Relaxed surfaces of Cu2HgGeTeS3 (Cm)

Miller indices refer to the conventional cell with roughly a = 8.1 Å, b = 8.1 Å, c = 6.7 Å, beta = 125.6°. A slab's termination, or an adsorbate's site, needn't be the most stable one. Unless it was free, the lattice is the bulk crystal's, which may come from another functional.

A (010) slab with CO added as an adsorbate (1 C, 6 Cu, 3 Ge, 3 Hg, 1 O, 9 S and 3 Te atoms), relaxed in r2SCAN with the first 14 atoms held:
26
Lattice="6.6858 0 0 -1.9925 6.5459 0 0 0 25.8713" pbc="T T F"
S 4.568 4.185 5.796
Cu 2.626 3.863 6.568
Te 5.937 0.846 7.323
Ge 5.468 3.397 7.611
S 0.947 4.126 7.826
Hg 3.54 0.073 8.186
Cu 2.274 3.214 9.445
S 4.385 4.132 9.491
Cu 4.488 6.481 9.715
S 1.946 0.959 9.91
Ge 3.169 0.19 11.686
S 5.414 0.644 11.686
Hg 5.477 3.249 11.686
Te 1.379 4.172 11.686
S 1.969 0.963 13.473
Cu 4.511 6.495 13.647
S 4.385 4.155 13.822
Cu 2.252 3.247 13.96
Hg 1.558 6.529 15.179
Ge 5.481 3.423 15.688
S 1.016 4.096 15.692
Te 5.918 0.863 16.038
Cu 2.519 3.098 17.028
S 4.387 4.307 17.339
C 2.256 1.591 18.006
O 2.161 0.721 18.729

A (010) slab (6 Cu, 3 Ge, 3 Hg, 9 S and 3 Te atoms), relaxed in r2SCAN with the first 14 atoms held:
24
Lattice="6.6858 0 0 -1.9925 6.5459 0 0 0 25.8713" pbc="T T F"
S 4.568 4.185 5.796
Cu 2.626 3.863 6.568
Te 5.937 0.846 7.323
Ge 5.468 3.397 7.611
S 0.947 4.126 7.826
Hg 3.54 0.073 8.186
Cu 2.274 3.214 9.445
S 4.385 4.132 9.491
Cu 4.488 6.481 9.715
S 1.946 0.959 9.91
Ge 3.169 0.19 11.686
S 5.414 0.644 11.686
Hg 5.477 3.249 11.686
Te 1.379 4.172 11.686
S 1.958 0.973 13.463
Cu 4.491 6.502 13.659
Cu 2.294 3.223 13.929
S 4.402 4.142 13.883
Hg 3.564 0.093 15.184
S 0.967 4.147 15.544
Ge 5.492 3.407 15.76
Te 5.963 0.858 16.058
Cu 2.653 3.885 16.793
S 4.594 4.193 17.576

A (010) slab (6 Cu, 3 Ge, 3 Hg, 9 S and 3 Te atoms), relaxed in HSE06+D4 with the first 14 atoms held:
24
Lattice="6.6858 0 0 -1.9925 6.5459 0 0 0 25.8713" pbc="T T F"
S 4.568 4.185 5.796
Cu 2.626 3.863 6.568
Te 5.937 0.846 7.323
Ge 5.468 3.397 7.611
S 0.947 4.126 7.826
Hg 3.54 0.073 8.186
Cu 2.274 3.214 9.445
S 4.385 4.132 9.491
Cu 4.488 6.481 9.715
S 1.946 0.959 9.91
Ge 3.169 0.19 11.686
S 5.414 0.644 11.686
Hg 5.477 3.249 11.686
Te 1.379 4.172 11.686
S 1.977 0.922 13.453
Cu 4.5 6.438 13.641
S 4.403 4.098 13.842
Cu 2.287 3.178 13.886
Hg 3.555 0.019 15.152
S 0.95 4.111 15.505
Ge 5.488 3.403 15.709
Te 5.917 0.862 16.02
Cu 2.619 3.892 16.819
S 4.611 4.246 17.5

A (010) slab with CO added as an adsorbate (1 C, 6 Cu, 3 Ge, 3 Hg, 1 O, 9 S and 3 Te atoms), relaxed in HSE06+D4 with the first 14 atoms held:
26
Lattice="6.6858 0 0 -1.9925 6.5459 0 0 0 25.8713" pbc="T T F"
S 4.568 4.185 5.796
Cu 2.626 3.863 6.568
Te 5.937 0.846 7.323
Ge 5.468 3.397 7.611
S 0.947 4.126 7.826
Hg 3.54 0.073 8.186
Cu 2.274 3.214 9.445
S 4.385 4.132 9.491
Cu 4.488 6.481 9.715
S 1.946 0.959 9.91
Ge 3.169 0.19 11.686
S 5.414 0.644 11.686
Hg 5.477 3.249 11.686
Te 1.379 4.172 11.686
S 2.004 0.932 13.469
Cu 4.53 6.457 13.626
S 4.399 4.12 13.787
Cu 2.254 3.226 13.932
Hg 1.598 6.472 15.123
Ge 5.491 3.426 15.644
S 0.999 4.097 15.667
Te 5.909 0.882 16.004
Cu 2.521 3.108 17.019
S 4.401 4.323 17.285
C 2.27 1.545 17.976
O 2.209 0.647 18.651

A (001) slab (6 Cu, 3 Ge, 3 Hg, 9 S and 3 Te atoms), relaxed in r2SCAN with the first 12 atoms held:
24
Lattice="5.6808 0 0 -0.0292 5.6808 0 0 0 30.5606" pbc="T T F"
Cu 1.463 1.676 12.564
Cu 3.983 4.209 12.564
S 2.899 0.23 13.677
S 5.437 2.781 13.677
Ge 4.218 1.455 15.072
Hg 1.23 4.428 15.126
S 5.431 0.249 16.565
Te 2.814 2.852 16.714
Cu 1.064 1.461 17.997
Cu 4.196 4.609 17.997
S 2.518 0.033 19.11
S 5.632 3.163 19.11
Cu 4.311 4.131 8.147
S 0.341 2.879 8.218
S 2.664 5.48 8.231
Hg 4.187 1.51 9.59
Ge 1.461 4.212 9.664
S 2.679 2.982 11.144
Te 0.036 5.62 11.288
Ge 1.315 4.336 20.484
Hg 4.17 1.491 20.591
S 2.388 2.932 21.861
Cu 3.983 4.262 22.25
Te 0.17 0.118 22.327

A (001) slab (6 Cu, 3 Ge, 3 Hg, 9 S and 3 Te atoms), relaxed in r2SCAN with the first 8 atoms held:
24
Lattice="5.6808 0 0 -0.0292 5.6808 0 0 0 29.1215" pbc="T T F"
S 5.431 0.249 12.564
Te 2.814 2.852 12.713
Cu 1.064 1.461 13.996
Cu 4.196 4.609 13.996
S 2.518 0.033 15.109
S 5.632 3.163 15.109
Ge 1.27 4.389 16.504
Hg 3.991 1.681 16.558
Te 0.514 5.14 7.247
S 2.237 3.426 7.499
Cu 1.445 1.553 8.494
Cu 4.106 4.227 8.494
S 2.974 0.227 9.673
S 5.44 2.705 9.673
Ge 4.216 1.458 11.079
Hg 1.236 4.423 11.083
S 2.492 3.173 17.981
Te 5.566 0.115 18.158
Cu 1.321 1.845 19.469
Cu 3.813 4.35 19.469
S 2.761 0.379 20.531
S 5.287 2.918 20.531
Hg 0.32 5.334 21.801
Ge 4.153 1.52 22.036

A (110) slab (12 Cu, 6 Ge, 6 Hg, 18 S and 6 Te atoms), relaxed in r2SCAN with the first 22 atoms held:
48
Lattice="6.7523 0 0 1.8406 10.2452 0 0 0 29.4683" pbc="T T F"
S 1.925 1.108 11.53
S 6.222 6.23 11.53
Hg 4.403 0.477 12.199
Hg 1.948 5.599 12.199
Te 5.638 2.826 12.889
Te 3.183 7.948 12.889
Cu 1.241 2.014 13.551
Cu 5.537 7.137 13.551
S 2.089 4.033 14.324
S 6.386 9.155 14.324
Ge 4.278 3.73 14.877
Ge 1.822 8.853 14.877
S 1.15 0.513 15.28
S 5.446 5.636 15.28
Cu 3.361 0.236 15.812
Cu 7.657 5.358 15.812
S 4.224 2.242 16.6
S 1.769 7.365 16.6
Hg 6.702 1.611 17.269
Hg 4.247 6.734 17.269
Te 1.185 3.96 17.958
Te 5.482 9.083 17.958
Te 7.852 7.283 7.6
Te 2.906 1.452 7.66
Hg 2.762 9.658 7.709
Cu 5.133 1.156 8.976
S 6.413 2.999 9.124
Cu 2.833 6.21 9.066
S 4.224 7.963 9.315
Ge 1.77 2.533 9.745
Ge 6.4 7.723 9.797
S 3.076 4.366 10.207
S 7.497 9.651 10.293
Cu 5.349 4.215 10.728
Cu 2.992 9.343 10.729
Cu 3.496 3.05 18.71
Cu 7.83 8.18 18.673
S 0.005 0.018 19.381
S 4.382 5.142 19.362
Ge 4.072 10.172 19.877
Ge 6.539 4.613 20.008
Cu 5.544 1.591 20.449
S 7.869 6.586 20.394
S 3.333 1.717 20.541
Cu 3.381 6.754 20.535
Hg 6.089 7.815 21.31
S 6.502 3.254 21.637
S 3.919 8.65 21.651

A (11-2) slab (8 Cu, 4 Ge, 4 Hg, 12 S and 4 Te atoms), relaxed in r2SCAN with the first 11 atoms held:
32
Lattice="5.6808 0 0 -2.7034 10.1844 0 0 0 26.2356" pbc="T T F"
S 3.012 4.67 11.276
Cu 1.698 6.46 11.84
S 2.811 8.493 11.874
Ge 4.196 0.089 12.4
Te -0.081 2.147 13.044
Cu 4.218 4.317 13.192
S 0.244 5.846 13.544
Hg -1.23 8.012 13.89
S 0.279 10.05 14.306
Cu 1.668 1.655 14.871
S 2.782 3.688 14.905
S 2.973 5.11 7.562
S -2.426 9.611 7.971
Cu 1.382 3.835 8.202
Hg 2.09 7.52 8.222
S -0.369 2.846 8.89
Cu 4.619 0.641 9.166
Ge 4.264 4.824 9.373
Te -0.055 6.959 9.933
Cu -1.601 9.098 10.011
S 2.897 0.389 10.548
Hg 1.518 2.622 10.838
Ge 1.451 5.447 15.399
Te 2.84 7.531 16.089
Cu 1.406 9.697 16.292
S 0.127 1.106 16.535
Hg 4.16 3.596 17.18
S 0.348 5.237 17.334
Cu -0.65 7.214 17.252
Ge 1.856 0.771 17.804
S 0.16 9.061 18.108
Te 2.783 2.567 19.28
